Relaxed surfaces of N12Sr8Be4Ti2CaBa (P4/nmm)

Miller indices refer to the conventional cell with roughly a = 3.8 Å, c = 63.0 Å. A slab's termination, or an adsorbate's site, needn't be the most stable one. Unless it was free, the lattice is the bulk crystal's, which may come from another functional.

A (001) slab (2 Ba, 8 Be, 2 Ca, 24 N, 16 Sr and 4 Ti atoms), relaxed in r2SCAN:
56
Lattice="3.8377 0 0 0 3.8377 0 0 0 76.3018" pbc="T T F"
Ba 0.959 0.959 7.803
N 2.878 2.878 8.346
Be 2.878 2.878 9.881
N 2.878 2.878 11.421
Ca 0.959 0.959 11.679
Sr 2.878 2.878 13.874
N 0.959 0.959 14.09
Be 0.959 0.959 15.628
N 0.959 0.959 17.172
Sr 2.878 2.878 17.391
Sr 0.959 0.959 19.795
N 2.878 2.878 19.957
Ti 2.878 2.878 21.786
N 2.878 0.959 22.464
N 0.959 2.878 22.464
Ti 0.959 0.959 23.138
N 0.959 0.959 24.969
Sr 2.878 2.878 25.123
Sr 0.959 0.959 27.53
N 2.878 2.878 27.754
Be 2.878 2.878 29.295
N 2.878 2.878 30.837
Sr 0.959 0.959 31.093
Sr 2.878 2.878 33.404
N 0.959 0.959 33.66
Be 0.959 0.959 35.2
N 0.959 0.959 36.74
Sr 2.878 2.878 36.994
Sr 0.959 0.959 39.307
N 2.878 2.878 39.561
Be 2.878 2.878 41.102
N 2.878 2.878 42.642
Sr 0.959 0.959 42.898
Sr 2.878 2.878 45.209
N 0.959 0.959 45.465
Be 0.959 0.959 47.007
N 0.959 0.959 48.547
Sr 2.878 2.878 48.772
Sr 0.959 0.959 51.179
N 2.878 2.878 51.332
Ti 2.878 2.878 53.163
N 2.878 0.959 53.838
N 0.959 2.878 53.838
Ti 0.959 0.959 54.516
N 0.959 0.959 56.345
Sr 2.878 2.878 56.507
Sr 0.959 0.959 58.911
N 2.878 2.878 59.13
Be 2.878 2.878 60.673
N 2.878 2.878 62.212
Sr 0.959 0.959 62.428
Ca 2.878 2.878 64.623
N 0.959 0.959 64.88
Be 0.959 0.959 66.421
N 0.959 0.959 67.956
Ba 2.878 2.878 68.499

A (111) slab (8 Ba, 32 Be, 8 Ca, 96 N, 64 Sr and 16 Ti atoms), relaxed in r2SCAN with the first 84 atoms held:
224
Lattice="5.4274 0 0 2.7137 63.1038 0 0 0 26.6447" pbc="T T F"
Sr 2.714 0.863 11.342
N 5.427 1.118 11.353
Be 5.427 2.657 11.419
N 5.427 4.195 11.485
Sr 2.714 4.452 11.496
Sr 5.427 6.759 11.595
N 2.714 7.018 11.607
Be 2.714 8.558 11.673
N 2.714 10.098 11.739
Sr 5.427 10.319 11.749
Sr 2.714 12.723 11.852
N 5.427 12.88 11.859
Ti 5.427 14.709 11.938
Ti 2.714 16.059 11.996
N 4.071 47.078 11.973
N 6.784 47.078 11.973
N 2.714 17.888 12.075
Sr 5.427 18.046 12.081
Sr 2.714 20.448 12.185
N 5.427 20.674 12.194
Be 5.427 22.214 12.261
N 5.427 23.753 12.327
Sr 2.714 23.959 12.336
Ca 5.427 26.147 12.43
N 2.714 26.418 12.442
Be 2.714 27.955 12.508
N 2.714 29.487 12.574
Ba 5.427 29.931 12.593
Ba 2.714 32.472 12.702
N 5.427 32.916 12.721
Be 5.427 34.449 12.787
N 5.427 35.986 12.854
Ca 2.714 36.257 12.865
Sr 5.427 38.444 12.959
N 2.714 38.651 12.968
Be 2.714 40.189 13.034
N 2.714 41.73 13.101
Sr 5.427 41.955 13.11
Sr 2.714 44.358 13.214
N 5.427 44.516 13.221
N 1.357 15.326 13.322
N 4.071 15.326 13.322
Ti 5.427 46.344 13.299
Ti 2.714 47.695 13.358
N 2.714 49.524 13.436
Sr 5.427 49.681 13.443
Sr 2.714 52.085 13.546
N 5.427 52.306 13.556
Be 5.427 53.845 13.622
N 5.427 55.386 13.689
Sr 2.714 55.645 13.7
Sr 5.427 57.952 13.799
N 2.714 58.208 13.81
Be 2.714 59.747 13.876
N 2.714 61.286 13.943
Sr 5.427 61.54 13.953
Sr 5.427 0.747 14.053
N 2.714 1.001 14.064
Be 2.714 2.54 14.13
N 2.714 4.079 14.196
Sr 5.427 4.335 14.207
Sr 2.714 6.642 14.307
N 5.427 6.901 14.318
Be 5.427 8.442 14.384
N 5.427 9.981 14.45
Sr 2.714 10.202 14.46
Sr 5.427 12.606 14.563
N 2.714 12.763 14.57
Ti 2.714 14.592 14.649
Ti 5.427 15.943 14.707
N 4.071 46.961 14.684
N 6.784 46.961 14.684
N 5.427 17.771 14.786
Sr 2.714 17.929 14.793
Sr 5.427 20.332 14.896
N 2.714 20.557 14.906
Be 2.714 22.098 14.972
N 2.714 23.636 15.038
Sr 5.427 23.843 15.047
Ca 2.714 26.03 15.141
N 5.427 26.301 15.153
Be 5.427 27.838 15.219
N 5.427 29.371 15.285
Ba 2.714 29.814 15.304
N 2.71 49.675 8.034
N 1.388 15.602 8.098
Ti 2.712 47.845 8.127
Sr 5.425 49.864 8.13
Sr 2.712 52.198 8.193
N 5.426 52.461 8.237
Be 5.426 54.016 8.187
N 5.427 55.56 8.392
Sr 2.713 55.904 8.353
Sr 5.427 58.068 8.433
N 2.713 58.402 8.503
Be 2.714 59.954 8.453
N 2.714 61.494 8.65
Sr 5.427 61.81 8.6
Sr 5.427 0.882 8.701
Be 2.714 2.757 8.703
N 2.714 1.207 8.759
N 2.714 4.298 8.894
Sr 5.427 4.607 8.855
Sr 2.713 6.782 8.932
Be 5.411 8.652 8.949
N 5.428 7.1 9.008
N 5.398 10.193 9.14
Sr 2.683 10.433 9.14
Sr 5.396 12.745 9.055
N 4.05 47.298 9.249
N 6.801 47.295 9.248
N 2.615 12.908 9.265
Ti 2.559 14.749 9.278
Ti 5.598 16.282 9.34
Sr 2.746 18.297 9.282
N 5.531 18.113 9.5
Be 2.732 22.425 9.534
Sr 5.459 20.602 9.592
N 2.742 20.869 9.604
N 2.719 23.972 9.725
Sr 5.438 24.266 9.659
Ba 2.713 30.141 9.661
Be 5.418 28.215 9.837
N 5.431 29.768 9.833
Ba 5.427 32.515 9.772
N 2.718 32.876 10.014
Ca 2.746 26.307 10.07
N 5.386 26.682 10.067
Be 2.701 34.428 10.12
Sr 2.725 38.396 10.275
Be 5.431 40.248 10.297
N 4.076 15.459 10.418
N 2.662 35.942 10.448
N 5.433 38.686 10.362
Sr 5.428 44.433 10.42
Ca 5.467 36.322 10.492
N 5.428 41.796 10.49
Sr 2.714 42.092 10.509
N 2.714 44.601 10.598
Ti 2.714 46.438 10.592
Ti 5.427 47.816 10.625
N 1.357 15.438 10.684
N 5.427 49.651 10.717
Sr 2.713 49.76 10.776
Sr 5.427 52.206 10.834
N 2.713 52.41 10.799
Be 2.713 53.949 10.88
N 2.713 55.49 10.957
Sr 5.427 55.725 11.008
Sr 2.714 58.071 11.098
N 5.427 58.308 11.062
Be 5.427 59.848 11.132
N 5.427 61.388 11.203
Sr 2.714 61.627 11.266
N 2.735 35.811 15.401
Ca 5.408 36.056 15.409
Ba 5.431 32.317 15.526
Be 2.721 34.262 15.496
Sr 2.706 38.33 15.589
N 2.716 32.74 15.651
N 5.419 38.501 15.671
Be 5.423 40.039 15.756
N 5.426 41.582 15.826
Sr 2.713 41.792 15.792
Sr 5.427 44.236 15.872
N 2.713 44.352 15.929
N 4.069 15.216 15.961
Ti 2.713 46.188 16.034
Ti 5.427 47.568 16.069
N 5.427 49.404 16.071
N 1.358 15.205 16.227
Sr 2.714 49.566 16.23
Sr 5.427 51.896 16.16
N 2.714 52.163 16.17
Be 2.714 53.707 16.35
N 2.714 55.263 16.279
Sr 5.427 55.578 16.347
Sr 2.714 57.756 16.445
N 5.427 58.076 16.403
N 5.427 61.168 16.532
Be 5.427 59.617 16.59
Sr 2.714 61.479 16.601
Sr 2.714 0.557 16.697
N 5.427 0.867 16.662
Be 5.427 2.407 16.848
N 5.427 3.958 16.79
Sr 2.713 4.269 16.853
N 2.714 6.759 16.915
Sr 5.426 6.441 16.96
N 2.684 9.852 17.049
Be 2.698 8.301 17.108
Sr 5.396 10.093 17.068
N 5.326 12.566 17.152
Ti 5.265 14.398 17.304
Sr 2.681 12.392 17.358
Ti 2.876 15.93 17.369
N 2.815 17.769 17.374
N 4.091 46.679 17.407
N 6.763 46.678 17.407
Sr 2.745 20.258 17.494
N 5.455 20.519 17.502
Ca 5.455 25.98 17.506
N 2.678 26.335 17.538
Sr 5.458 17.941 17.598
N 5.432 23.62 17.646
Be 5.445 22.064 17.704
Sr 2.723 23.907 17.74
N 5.516 35.549 17.814
Ca 2.644 35.951 17.808
Be 2.707 27.842 17.901
N 2.719 29.385 18.046
N 5.424 32.487 18.232
Be 5.451 34.04 18.156
Sr 5.404 37.976 18.248
N 2.699 38.3 18.198
Ba 5.429 29.754 18.288
Ba 2.718 32.121 18.43
Be 2.704 39.85 18.417
N 2.711 41.414 18.373
Sr 5.426 41.722 18.424
Sr 2.713 44.069 18.503
Ti 5.427 46.112 18.521
N 4.069 15.112 18.55
N 5.427 44.276 18.598

A (113) slab (8 Ba, 32 Be, 8 Ca, 96 N, 64 Sr and 16 Ti atoms), relaxed in r2SCAN with the first 92 atoms held:
224
Lattice="5.4274 0 0 2.7137 63.5689 0 0 0 27.7196" pbc="T T F"
Ti 5.427 13.327 11.746
N 2.714 34.795 11.782
Ca 5.427 35.065 11.816
Ti 2.714 14.668 11.919
N 4.071 45.923 11.85
N 6.784 45.923 11.85
Sr 5.427 56.949 11.906
N 2.714 57.203 11.939
Sr 2.714 37.236 12.097
N 5.427 37.441 12.123
Be 2.714 58.731 12.136
N 2.714 16.483 12.153
Sr 5.427 16.64 12.173
Be 5.427 38.969 12.321
N 2.714 60.258 12.333
Sr 5.427 60.511 12.366
Sr 2.714 19.024 12.481
N 5.427 19.248 12.51
N 5.427 40.498 12.518
Sr 2.714 40.722 12.547
Be 5.427 20.777 12.708
Sr 2.714 62.804 12.662
N 5.427 63.057 12.695
Be 2.714 1.016 12.892
N 5.427 22.305 12.905
Sr 2.714 22.51 12.931
Sr 5.427 43.106 12.855
N 2.714 43.263 12.875
N 2.714 2.543 13.089
Sr 5.427 2.797 13.122
Ti 2.714 45.078 13.109
N 1.357 13.823 13.178
N 4.071 13.823 13.178
Ca 5.427 24.682 13.212
N 2.714 24.951 13.247
Ti 5.427 46.419 13.283
Sr 2.714 5.088 13.418
Be 2.714 26.476 13.444
N 5.427 5.345 13.451
N 5.427 48.235 13.517
Sr 2.714 48.39 13.537
Be 5.427 6.874 13.649
N 2.714 27.997 13.64
Ba 5.427 28.438 13.697
N 5.427 8.402 13.846
Sr 5.427 50.777 13.845
Sr 2.714 8.621 13.874
N 2.714 50.996 13.874
Ba 2.714 30.961 14.023
N 5.427 31.401 14.08
Be 2.714 52.525 14.071
Sr 5.427 11.008 14.182
N 2.714 11.164 14.203
Be 5.427 32.923 14.276
N 2.714 54.054 14.268
Sr 5.427 54.311 14.302
Ti 2.714 12.979 14.437
N 5.427 34.448 14.473
Ca 2.714 34.717 14.508
N 4.071 45.575 14.542
N 6.784 45.575 14.542
Ti 5.427 14.32 14.61
Sr 2.714 56.601 14.597
N 5.427 56.856 14.63
N 5.427 16.135 14.844
Sr 5.427 36.889 14.788
N 2.714 37.094 14.815
Be 5.427 58.383 14.828
Sr 2.714 16.292 14.865
Be 2.714 38.621 15.012
N 5.427 59.91 15.025
Sr 2.714 60.163 15.057
Sr 5.427 18.677 15.173
N 2.714 18.901 15.202
N 2.714 40.15 15.209
Sr 5.427 40.374 15.238
Be 2.714 20.43 15.399
Sr 5.427 62.456 15.354
N 2.714 62.71 15.386
Sr 2.714 42.759 15.546
Be 5.427 0.668 15.583
N 2.714 21.957 15.596
Sr 5.427 22.162 15.623
N 5.427 42.916 15.566
N 5.427 2.195 15.781
Sr 2.714 2.45 15.814
Ti 5.427 44.731 15.801
N 1.357 13.476 15.869
N 4.071 13.476 15.869
Ca 2.714 24.334 15.903
N 5.427 24.603 15.938
Ti 2.714 46.072 15.974
Ti 5.427 47.035 8.082
N 5.427 48.865 8.144
Sr 2.714 49.037 8.265
Ba 2.714 31.837 8.379
Sr 5.427 51.361 8.524
N 5.427 32.304 8.591
N 2.714 51.625 8.592
Be 2.714 53.179 8.675
Be 5.427 33.805 8.872
N 2.714 54.701 9.009
Sr 5.427 55.039 8.99
N 4.088 46.4 9.155
N 6.766 46.4 9.155
Sr 2.714 57.192 9.278
Ti 5.427 14.934 9.41
N 5.427 35.241 9.418
Ca 2.714 35.505 9.442
N 5.427 57.519 9.361
Be 5.427 59.07 9.438
N 5.427 16.773 9.476
Sr 5.427 37.606 9.471
Sr 2.714 16.918 9.595
N 2.714 37.83 9.571
Be 2.714 39.38 9.616
Sr 2.714 60.905 9.749
N 5.427 60.591 9.759
Sr 5.427 19.273 9.858
N 2.714 19.55 9.928
N 2.714 40.903 9.918
Be 2.714 21.107 10.001
Sr 5.427 41.142 9.962
Sr 5.427 63.074 10.026
Sr 2.714 43.463 10.077
N 2.714 63.384 10.117
Be 5.427 1.366 10.193
N 2.714 22.633 10.329
Sr 5.427 22.909 10.307
N 5.427 43.601 10.269
Ti 5.427 45.423 10.421
N 5.427 2.887 10.513
Sr 2.714 3.205 10.506
N 1.339 14.299 10.479
N 4.089 14.299 10.479
Ti 2.714 46.786 10.572
Sr 5.427 5.368 10.781
Ca 2.714 24.927 10.832
Be 5.427 26.815 10.812
N 2.714 48.605 10.825
N 2.714 5.682 10.88
Be 2.714 7.238 10.942
N 5.427 25.273 10.868
Sr 5.427 48.707 10.889
N 5.427 28.347 11.012
Ba 2.714 28.756 11.02
Ba 5.427 31.267 10.99
N 2.714 31.758 11.07
N 5.427 51.34 11.139
Sr 2.714 51.138 11.158
N 2.714 8.762 11.252
Sr 5.427 9.021 11.29
Be 5.427 52.867 11.345
Sr 2.714 11.347 11.407
Be 2.714 33.264 11.463
N 5.427 54.397 11.546
N 5.427 11.499 11.592
Sr 2.714 54.628 11.631
Sr 5.427 4.77 16.088
N 2.714 47.9 16.127
N 2.714 5.002 16.173
Be 5.427 26.135 16.257
Sr 5.427 48.051 16.313
Be 2.714 6.531 16.374
Sr 2.714 50.377 16.429
N 5.427 50.637 16.468
N 2.714 8.058 16.58
Sr 5.427 8.26 16.562
N 5.427 27.641 16.65
Ba 2.714 28.132 16.729
Ba 5.427 30.642 16.7
N 2.714 31.051 16.707
Sr 2.714 10.691 16.831
Be 5.427 52.16 16.778
N 5.427 53.717 16.839
N 5.427 10.793 16.894
Be 2.714 32.583 16.907
N 2.714 34.125 16.852
Ca 5.427 34.471 16.887
Sr 2.714 54.031 16.939
Ti 5.427 12.612 17.148
N 4.052 45.1 17.24
N 6.802 45.1 17.24
Sr 5.427 56.194 17.214
N 2.714 56.512 17.207
Ti 2.714 13.976 17.298
Sr 2.714 36.489 17.413
N 5.427 36.766 17.391
N 2.714 15.797 17.451
Be 2.714 58.033 17.526
Sr 5.427 15.936 17.643
N 2.714 59.583 17.603
Be 5.427 38.292 17.719
Sr 5.427 59.894 17.693
Sr 2.714 18.256 17.758
N 5.427 18.495 17.802
N 5.427 39.848 17.792
Sr 2.714 40.126 17.862
Sr 2.714 62.062 17.97
N 5.427 62.377 17.961
Be 5.427 20.018 18.103
N 5.427 21.569 18.148
Sr 5.427 42.48 18.124
Sr 2.714 21.793 18.249
N 2.714 42.626 18.243
Be 2.714 0.328 18.282
Ca 5.427 23.894 18.278
N 2.714 24.158 18.301
Ti 2.714 44.464 18.31
N 2.714 1.879 18.358
Sr 5.427 2.207 18.441
N 1.375 12.999 18.564
N 4.053 12.999 18.564
Sr 2.714 4.359 18.73
N 5.427 4.697 18.71
Be 2.714 25.594 18.847
Be 5.427 6.22 19.045
N 5.427 7.773 19.127
N 2.714 27.095 19.129
Sr 2.714 8.038 19.196
Ba 5.427 27.562 19.34
Sr 5.427 10.361 19.455
N 2.714 10.533 19.575
Ti 2.714 12.364 19.637

A (104) slab (6 Ba, 24 Be, 6 Ca, 72 N, 48 Sr and 12 Ti atoms), relaxed in r2SCAN with the first 68 atoms held:
168
Lattice="3.8377 0 0 0 64.8874 0 0 0 27.5545" pbc="T T F"
Sr 0.959 9.184 11.629
N 2.878 16.999 11.557
Ca 0.959 25.485 11.648
N 2.878 49.581 11.59
Sr 0.959 41.767 11.663
Sr 0.959 58.232 11.722
Sr 2.878 3.024 12.104
N 0.959 11.675 12.235
Sr 2.878 19.489 12.163
Ca 2.878 35.771 12.178
Sr 2.878 52.072 12.197
N 0.959 44.257 12.269
Ba 0.959 29.165 12.544
Sr 0.959 61.721 12.572
N 2.878 5.52 12.712
Ti 0.959 13.453 12.668
N 2.878 38.099 12.745
Ti 0.959 46.035 12.702
N 2.878 14.11 12.828
N 2.878 46.692 12.862
Sr 2.878 22.904 12.994
Sr 2.878 55.534 13.04
Be 2.878 7.018 13.076
Be 2.878 39.595 13.109
N 0.959 64.216 13.179
N 0.959 32.068 13.251
N 2.878 8.515 13.441
Be 0.959 0.825 13.543
Sr 0.959 16.699 13.459
N 2.878 41.094 13.474
Sr 0.959 49.28 13.492
N 2.878 25.295 13.577
Be 0.959 33.559 13.614
N 2.878 58.027 13.647
N 0.959 2.321 13.908
Be 2.878 26.789 13.941
N 0.959 35.053 13.978
Be 2.878 59.523 14.011
Sr 2.878 11.068 14.063
N 0.959 19.254 14.081
Sr 2.878 43.649 14.096
N 0.959 51.833 14.114
N 2.878 28.28 14.304
Be 0.959 20.753 14.446
N 2.878 61.02 14.376
Sr 0.959 4.814 14.515
Be 0.959 53.33 14.478
Sr 0.959 37.444 14.56
N 0.959 13.656 14.693
N 0.959 46.238 14.726
N 0.959 22.249 14.81
N 0.959 54.828 14.843
Ti 2.878 14.313 14.853
Ti 2.878 46.895 14.886
Ba 2.878 31.183 15.01
Sr 2.878 63.514 14.983
N 2.878 16.091 15.286
N 2.878 48.673 15.319
Sr 0.959 8.276 15.358
Ca 0.959 24.577 15.377
Sr 0.959 40.859 15.391
Sr 0.959 57.324 15.451
Sr 2.878 2.116 15.833
Sr 2.878 18.581 15.892
Ca 2.878 34.863 15.906
Sr 2.878 51.164 15.926
N 0.959 10.767 15.964
N 0.959 43.349 15.998
Sr 0.959 10.168 8.071
Sr 0.959 42.717 8.109
Sr 2.878 4.063 8.546
N 0.959 12.544 8.71
Ba 0.959 30.264 8.679
N 0.959 45.107 8.75
Ca 2.878 36.665 8.856
Ti 0.959 14.316 8.953
N 2.878 15.114 9.019
Ti 0.959 46.883 8.988
Sr 0.959 62.743 9.021
N 2.878 47.68 9.052
N 2.878 6.396 9.27
Be 2.878 7.912 9.275
N 2.878 38.924 9.31
Be 2.878 40.442 9.306
N 2.878 9.479 9.491
Sr 2.878 23.925 9.451
N 2.878 42.015 9.524
Sr 2.878 56.512 9.472
N 0.959 32.846 9.555
N 0.959 0.198 9.737
Be 0.959 1.719 9.732
Be 0.959 34.36 9.721
Sr 0.959 17.699 9.852
Sr 0.959 50.278 9.888
N 0.959 3.287 9.958
Be 2.878 27.723 10.135
N 2.878 29.315 10.146
N 0.959 35.912 10.089
N 2.878 58.853 10.205
Be 2.878 60.378 10.207
Sr 2.878 12.043 10.334
N 2.878 26.199 10.342
Sr 2.878 44.613 10.367
N 2.878 61.951 10.429
N 0.959 20.035 10.599
Be 0.959 21.561 10.608
N 0.959 52.616 10.63
Be 0.959 54.143 10.65
Sr 0.959 5.793 10.803
N 0.959 23.132 10.844
N 0.959 14.528 10.91
Sr 0.959 38.403 10.864
N 0.959 47.108 10.944
N 0.959 55.715 10.889
Ti 2.878 15.227 11.049
Ti 2.878 47.806 11.083
Ba 2.878 32.145 11.156
Sr 2.878 64.491 11.262
Sr 0.959 60.744 16.293
Ba 0.959 28.203 16.398
Ti 0.959 12.541 16.472
Ti 0.959 45.121 16.505
N 2.878 13.239 16.61
N 2.878 45.82 16.644
N 2.878 4.633 16.665
Sr 2.878 21.945 16.691
N 2.878 37.215 16.711
Sr 2.878 54.555 16.751
Be 2.878 6.205 16.904
N 2.878 7.731 16.925
Be 2.878 38.787 16.947
N 2.878 40.313 16.955
N 0.959 63.284 17.126
Sr 0.959 15.735 17.188
N 0.959 34.148 17.213
Sr 0.959 48.305 17.22
N 0.959 1.495 17.349
Be 0.959 64.857 17.347
N 0.959 31.033 17.409
Be 0.959 32.625 17.42
N 2.878 24.436 17.465
N 2.878 57.061 17.596
Sr 2.878 10.07 17.667
Sr 2.878 42.649 17.703
Be 2.878 25.987 17.834
Be 2.878 58.629 17.822
N 2.878 60.15 17.818
N 0.959 18.333 18.03
N 2.878 27.502 18
Sr 0.959 3.836 18.082
Sr 0.959 36.423 18.104
N 0.959 50.869 18.063
Be 0.959 19.906 18.249
N 0.959 21.424 18.245
Be 0.959 52.436 18.28
N 0.959 53.952 18.284
N 0.959 12.668 18.502
N 0.959 45.234 18.535
Sr 2.878 62.492 18.534
Ti 2.878 13.465 18.566
Ti 2.878 46.032 18.602
Ca 0.959 23.683 18.699
N 2.878 15.24 18.804
N 2.878 47.804 18.844
Ba 2.878 30.084 18.875
Sr 0.959 56.285 19.009
Sr 2.878 17.63 19.446
Sr 2.878 50.18 19.484

A (105) slab (6 Ba, 24 Be, 6 Ca, 72 N, 48 Sr and 12 Ti atoms), relaxed in r2SCAN with the first 70 atoms held:
168
Lattice="3.8377 0 0 0 65.9009 0 0 0 27.9308" pbc="T T F"
Sr 2.878 2.587 11.697
N 0.959 35.576 11.709
N 0.959 22.745 11.815
Sr 0.959 62.281 11.814
N 2.878 16.57 11.942
Sr 2.878 56.077 11.931
Sr 0.959 49.807 12.029
N 0.959 11.216 12.318
Sr 2.878 44.151 12.313
N 2.878 5.044 12.445
Sr 0.959 37.93 12.426
Ca 0.959 25.037 12.513
Ba 2.878 31.653 12.521
N 0.959 64.737 12.561
Sr 2.878 19.022 12.688
N 2.878 58.531 12.679
N 0.959 52.321 12.794
Be 2.878 6.519 12.894
Ti 0.959 12.967 12.851
Be 0.959 0.309 13.01
N 2.878 13.614 13.048
N 0.959 46.7 13.089
Be 2.878 60.005 13.127
Be 0.959 53.795 13.243
N 2.878 7.993 13.343
Ti 2.878 47.347 13.286
Sr 0.959 41.292 13.449
N 0.959 1.782 13.458
Ba 0.959 28.661 13.616
Ca 2.878 35.276 13.624
N 2.878 61.478 13.575
Sr 2.878 22.384 13.711
N 0.959 55.27 13.692
Sr 0.959 16.163 13.824
N 2.878 49.098 13.819
Sr 2.878 10.507 14.108
Sr 0.959 4.237 14.205
N 0.959 43.744 14.195
N 2.878 37.569 14.321
Sr 2.878 63.934 14.323
N 2.878 24.738 14.428
Sr 0.959 57.727 14.44
N 0.959 31.519 14.486
N 0.959 18.679 14.589
Sr 2.878 51.551 14.565
Ti 0.959 45.495 14.728
Be 2.878 39.042 14.77
N 0.959 13.055 14.883
Be 2.878 26.21 14.876
Be 0.959 32.987 14.933
N 2.878 46.141 14.925
Be 0.959 20.154 15.038
Ti 2.878 13.702 15.08
Sr 0.959 7.646 15.243
N 2.878 40.518 15.219
N 2.878 27.677 15.322
Sr 2.878 1.469 15.369
N 0.959 34.458 15.38
N 0.959 21.627 15.487
Sr 0.959 61.163 15.485
N 2.878 15.452 15.613
Sr 2.878 54.959 15.603
Sr 0.959 48.689 15.7
N 0.959 10.098 15.989
Sr 2.878 43.034 15.985
N 2.878 3.927 16.117
Sr 0.959 36.813 16.097
Ca 0.959 23.92 16.185
Ba 2.878 30.536 16.192
N 0.959 63.619 16.233
Sr 0.959 9.939 8.084
Sr 2.878 3.838 8.201
Sr 0.959 63.544 8.324
Sr 2.878 57.32 8.443
Sr 0.959 51.052 8.617
N 0.959 12.288 8.848
N 2.878 6.127 9.06
Be 2.878 7.637 9.158
Ti 0.959 14.041 9.19
N 0.959 65.827 9.18
Be 0.959 1.442 9.257
N 2.878 14.839 9.303
N 0.959 47.963 9.297
N 2.878 59.608 9.295
N 0.959 53.381 9.415
Be 2.878 61.128 9.371
N 2.878 9.189 9.465
Be 0.959 54.902 9.491
N 0.959 2.994 9.567
Ti 2.878 48.393 9.651
N 2.878 62.678 9.686
N 0.959 56.455 9.811
Ba 0.959 30.014 9.883
Sr 0.959 42.427 9.93
N 2.878 50.253 10.02
Sr 0.959 17.368 10.29
Sr 2.878 23.541 10.323
Sr 2.878 11.681 10.442
Ca 2.878 36.316 10.394
Sr 0.959 5.422 10.559
N 0.959 44.773 10.725
Sr 2.878 65.134 10.676
Sr 0.959 58.929 10.781
N 2.878 38.539 10.893
Sr 2.878 52.742 10.924
N 0.959 32.544 10.974
Be 2.878 40.058 10.993
Ti 0.959 46.552 10.965
Be 2.878 27.324 11.115
N 0.959 14.143 11.157
N 0.959 19.698 11.169
N 2.878 25.787 11.217
N 2.878 28.914 11.236
Be 0.959 34.04 11.249
N 2.878 47.32 11.226
Ti 2.878 14.827 11.334
N 2.878 41.618 11.308
Be 0.959 21.21 11.372
Sr 0.959 8.745 11.592
Sr 2.878 17.92 16.336
Be 2.878 5.463 16.561
Ti 0.959 11.844 16.597
N 2.878 57.432 16.587
N 0.959 51.187 16.703
Be 0.959 65.157 16.665
N 2.878 6.973 16.768
N 2.878 12.528 16.774
N 0.959 45.495 16.788
N 0.959 0.768 16.871
Be 2.878 58.988 16.904
Be 0.959 52.746 17.001
N 2.878 60.512 17.004
Ca 2.878 33.984 17.114
Sr 0.959 40.076 17.071
Ti 2.878 46.272 17.052
N 0.959 54.265 17.091
Sr 2.878 21.214 17.341
N 2.878 48.051 17.294
Ba 0.959 27.416 17.4
Sr 0.959 14.998 17.491
Sr 0.959 3.104 17.618
Sr 2.878 9.302 17.641
Sr 2.878 62.813 17.745
N 0.959 42.559 18.002
Sr 0.959 56.558 17.952
Sr 2.878 50.386 18.085
N 2.878 36.299 18.184
N 2.878 23.633 18.266
N 0.959 33.152 18.389
Ti 0.959 44.423 18.367
N 0.959 17.523 18.468
N 0.959 30.059 18.55
Be 2.878 37.855 18.512
N 0.959 11.845 18.63
Be 0.959 31.64 18.624
N 2.878 39.382 18.56
Ti 2.878 12.642 18.74
Be 2.878 25.15 18.739
N 2.878 44.862 18.715
Be 0.959 19.079 18.778
N 0.959 20.593 18.867
N 2.878 26.647 19.003
N 2.878 14.398 19.078
Sr 2.878 41.72 19.381
Ca 0.959 22.815 19.455
Sr 0.959 35.358 19.459
Sr 2.878 16.757 19.845
Ba 2.878 29.078 20.023
